Relaxed surfaces of SiGe2Ga8Al7As14 (Fmm2)

Miller indices refer to the conventional cell with roughly a = 16.0 Å, b = 16.0 Å, c = 11.3 Å. A slab's termination, or an adsorbate's site, needn't be the most stable one. Unless it was free, the lattice is the bulk crystal's, which may come from another functional.

A (111) slab (7 Al, 14 As, 8 Ga, 2 Ge and 1 Si atoms), relaxed in RPBE with the first 16 atoms held:
32
Lattice="10.024 0 0 3.3361 9.4449 0 0 0 20.1528" pbc="T T F"
Al 6.672 8.269 9.045
Ga 6.692 1.178 9.103
As 9.246 1.176 9.107
As 2.535 3.57 9.061
Al 10.068 3.569 9.099
As 5.883 5.906 9.055
Ga 3.37 5.953 9.072
As 9.171 8.274 9.062
Si 0.027 0.019 11.111
As 2.477 0.027 11.098
Al 3.336 2.406 11.113
As 5.835 2.388 11.118
Al 6.705 4.74 11.113
As 9.209 4.765 11.109
Ga 10.085 7.137 11.11
Ge 2.554 7.163 11.105
As 2.642 6.913 6.798
As 5.978 9.281 6.849
As 6.012 2.164 6.859
As 9.384 4.535 6.873
Ga 7.002 4.345 7.499
Al 10.333 6.713 7.547
Al 3.631 9.033 7.528
Al 3.64 1.972 7.556
Ga 6.84 0.748 12.691
Ga 10.461 3.321 12.704
Ga 3.657 5.639 12.677
Ga 6.89 7.873 12.695
Ge 9.272 1.157 13.141
As 2.772 3.417 13.357
As 6.029 5.681 13.353
As 9.24 8.056 13.368

A (111) slab (7 Al, 14 As, 8 Ga, 2 Ge and 1 Si atoms), relaxed in RPBE with the first 16 atoms held:
32
Lattice="10.024 0 0 3.3361 9.4449 0 0 0 20.1528" pbc="T T F"
As 2.642 6.913 5.548
As 6.012 2.164 5.609
As 9.384 4.535 5.623
As 5.978 9.281 5.599
Ga 7.002 4.345 6.249
Al 3.64 1.972 6.306
Al 10.333 6.713 6.297
Al 3.631 9.033 6.278
As 2.535 3.57 7.811
Al 10.068 3.569 7.849
As 5.883 5.906 7.805
Ga 3.37 5.953 7.822
Al 6.672 8.269 7.795
As 9.171 8.274 7.812
Ga 6.692 1.178 7.853
As 9.246 1.176 7.857
As 2.471 0.053 9.845
Si 0.018 0.016 9.892
As 5.824 2.403 9.88
As 9.212 4.77 9.885
Ge 12.548 7.17 9.86
Al 3.308 2.457 9.954
Al 6.685 4.781 9.963
Ga 10.048 7.185 9.969
Ga 6.825 0.786 11.469
Ga 10.445 3.333 11.492
Ga 3.63 5.676 11.459
Ga 6.856 7.923 11.476
Ge 9.265 1.161 11.914
As 2.749 3.459 12.182
As 5.995 5.736 12.173
As 9.197 8.113 12.193

A (111) slab with N added as an adsorbate (7 Al, 14 As, 8 Ga, 2 Ge, 1 N and 1 Si atoms), relaxed in RPBE with the first 16 atoms held:
33
Lattice="3.3361 9.4449 0 -10.024 0 0 0 0 20.1528" pbc="T T F"
As -7.252 3.417 5.546
As -3.995 5.681 5.55
As -0.784 8.056 5.535
Ge -0.752 1.157 5.762
Ga -3.184 0.748 6.212
Ga 0.437 3.321 6.199
Ga -6.367 5.639 6.226
Ga -3.134 7.873 6.208
Si -9.997 0.019 7.792
As -7.547 0.027 7.805
Al -6.688 2.406 7.79
As -4.189 2.388 7.785
Al -3.319 4.74 7.79
As -0.815 4.765 7.794
Ga 0.061 7.137 7.793
Ge -7.47 7.163 7.798
As -0.748 1.196 9.786
Ga -3.326 1.185 9.895
As -7.487 3.532 9.854
Al 0.046 3.592 9.876
As -4.131 5.912 9.876
Ga -6.664 5.955 9.911
As -0.87 8.272 9.876
Al -3.393 8.326 9.968
N -7.543 0.059 11.182
Al 0.377 6.75 11.385
Al -6.162 9.264 11.448
Al -6.659 1.819 11.455
Ga -3.084 4.283 11.451
As -4.158 2.092 12.066
As -0.653 4.563 12.072
As -7.274 7.056 12.081
As -7.92 0.58 13.18

A (010) slab (7 Al, 14 As, 8 Ga, 2 Ge and 1 Si atoms), relaxed in RPBE with the first 16 atoms held:
32
Lattice="10.0168 0 0 -3.3397 9.4436 0 0 0 20.1339" pbc="T T F"
As 5.795 1.146 9.036
As 2.488 3.519 9.024
As -0.851 5.846 9.036
Ga 3.267 1.129 9.068
Ga -0.025 3.457 9.068
Al 6.674 5.858 9.079
Al 3.298 8.246 9.079
As 5.827 8.241 9.102
Ga 6.668 2.296 11.094
Ge 9.17 2.259 11.094
Al 3.309 4.68 11.094
As 5.814 4.673 11.094
As 2.467 7.039 11.094
Ga -0.059 7.052 11.094
Ge -0.927 9.399 11.094
Si 6.65 9.406 11.094
As 2.617 0.141 6.787
As -0.74 2.514 6.787
As 5.984 4.897 6.854
As 2.622 7.274 6.854
Ga 0.246 0.348 7.448
Al 6.937 2.721 7.53
Ga 3.605 5.098 7.496
Al 0.252 7.447 7.53
Al 6.96 6.23 12.597
Al 3.553 8.638 12.597
Ga 3.527 1.485 12.694
Ga 0.224 3.82 12.694
As 5.96 8.429 13.2
As 5.923 1.322 13.329
As 2.625 3.713 13.308
As -0.728 6.025 13.329

A (010) slab (7 Al, 14 As, 8 Ga, 2 Ge and 1 Si atoms), relaxed in RPBE with the first 16 atoms held:
32
Lattice="10.0168 0 0 -3.3397 9.4436 0 0 0 20.1339" pbc="T T F"
As 2.617 0.141 5.537
As -0.74 2.514 5.537
As 5.984 4.897 5.604
As 2.622 7.274 5.604
Ga 0.246 0.348 6.198
Ga 3.605 5.098 6.246
Al 6.937 2.721 6.28
Al 0.252 7.447 6.28
Ga 3.267 1.129 7.818
As 5.795 1.146 7.786
Ga -0.025 3.457 7.818
As 2.488 3.519 7.774
As -0.851 5.846 7.786
Al 6.674 5.858 7.829
Al 3.298 8.246 7.829
As 5.827 8.241 7.852
Ge 9.147 2.23 9.848
Ge -0.947 9.367 9.848
Al 3.28 4.639 9.918
As 5.807 4.654 9.862
As 2.451 7.027 9.862
Si 6.624 9.368 9.905
Ga 6.628 2.238 9.955
Ga -0.1 6.995 9.955
Al 6.927 6.193 11.393
Al 3.529 8.596 11.393
Ga 3.487 1.434 11.478
Ga 0.189 3.766 11.478
As 5.936 8.396 12.005
As 2.59 3.664 12.111
As 5.876 1.265 12.161
As -0.767 5.962 12.161

A (010) slab with N added as an adsorbate (7 Al, 14 As, 8 Ga, 2 Ge, 1 N and 1 Si atoms), relaxed in RPBE with the first 16 atoms held:
33
Lattice="10.0168 0 0 -3.3397 9.4436 0 0 0 20.1339" pbc="T T F"
As 5.923 1.322 5.555
As 2.625 3.713 5.576
As -0.728 6.025 5.555
As 5.96 8.429 5.684
Ga 3.527 1.485 6.19
Ga 0.224 3.82 6.19
Al 6.96 6.23 6.287
Al 3.553 8.638 6.287
Ga 6.668 2.296 7.79
Ge 9.17 2.259 7.79
Al 3.309 4.68 7.79
As 5.814 4.673 7.79
As 2.467 7.039 7.79
Ga -0.059 7.052 7.79
Ge -0.927 9.399 7.79
Si 6.65 9.406 7.79
As 5.781 8.195 9.819
Ga 3.231 1.078 9.937
As 5.777 1.151 9.878
Ga -0.075 3.397 9.937
As 2.501 3.511 9.882
As -0.843 5.83 9.852
Al 6.686 5.819 9.868
Al 3.203 8.225 9.876
N 2.106 7.453 11.204
Al 0.198 7.544 11.272
Al 7.06 2.591 11.382
Ga 0.24 0.246 11.481
Ga 3.932 4.616 11.557
As 6.237 4.794 12.148
As 2.585 0.126 12.226
As -0.679 2.403 12.224
As 2.085 6.098 12.421

A (010) slab with N added as an adsorbate (7 Al, 14 As, 8 Ga, 2 Ge, 1 N and 1 Si atoms), relaxed in RPBE with the first 16 atoms held:
33
Lattice="10.0168 0 0 -3.3397 9.4436 0 0 0 20.1339" pbc="T T F"
As 2.617 0.141 5.537
As -0.74 2.514 5.537
As 5.984 4.897 5.604
As 2.622 7.274 5.604
Ga 0.246 0.348 6.198
Ga 3.605 5.098 6.246
Al 6.937 2.721 6.28
Al 0.252 7.447 6.28
Ga 3.267 1.129 7.818
As 5.795 1.146 7.786
Ga -0.025 3.457 7.818
As 2.488 3.519 7.774
As -0.851 5.846 7.786
Al 6.674 5.858 7.829
Al 3.298 8.246 7.829
As 5.827 8.241 7.852
As 5.788 4.667 9.837
Ge 9.15 2.244 9.855
Al 3.299 4.63 9.901
As 2.43 6.995 9.899
Ga -0.129 7.061 9.879
Ge -0.934 9.403 9.872
Si 6.645 9.389 9.909
Ga 6.641 2.261 9.965
N -1.271 6.158 11.232
Al 6.863 6.302 11.293
Al 3.537 8.584 11.396
Ga 3.582 1.395 11.482
Ga 0.57 3.359 11.586
As 5.936 8.444 12.032
As 5.94 1.255 12.187
As 2.864 3.67 12.2
As -1.283 4.851 12.485

A (010) slab (7 Al, 14 As, 8 Ga, 2 Ge and 1 Si atoms), relaxed in RPBE with the first 16 atoms held:
32
Lattice="10.0168 0 0 -3.3397 9.4436 0 0 0 20.1339" pbc="T T F"
As 5.923 1.322 5.555
As 2.625 3.713 5.576
As -0.728 6.025 5.555
As 5.96 8.429 5.684
Ga 3.527 1.485 6.19
Ga 0.224 3.82 6.19
Al 6.96 6.23 6.287
Al 3.553 8.638 6.287
Ga 6.668 2.296 7.79
Ge 9.17 2.259 7.79
Al 3.309 4.68 7.79
As 5.814 4.673 7.79
As 2.467 7.039 7.79
Ga -0.059 7.052 7.79
Ge -0.927 9.399 7.79
Si 6.65 9.406 7.79
As 5.829 8.233 9.774
Ga 3.254 1.093 9.911
As 5.794 1.134 9.863
Ga -0.041 3.423 9.911
As 2.493 3.512 9.857
As -0.851 5.832 9.862
Al 6.656 5.823 9.903
Al 3.282 8.209 9.903
Al 6.928 2.683 11.395
Ga 3.597 5.056 11.417
Al 0.239 7.415 11.392
Ga 0.233 0.306 11.46
As 5.966 4.853 12.103
As 2.604 7.224 12.098
As 2.597 0.102 12.166
As -0.753 2.466 12.164
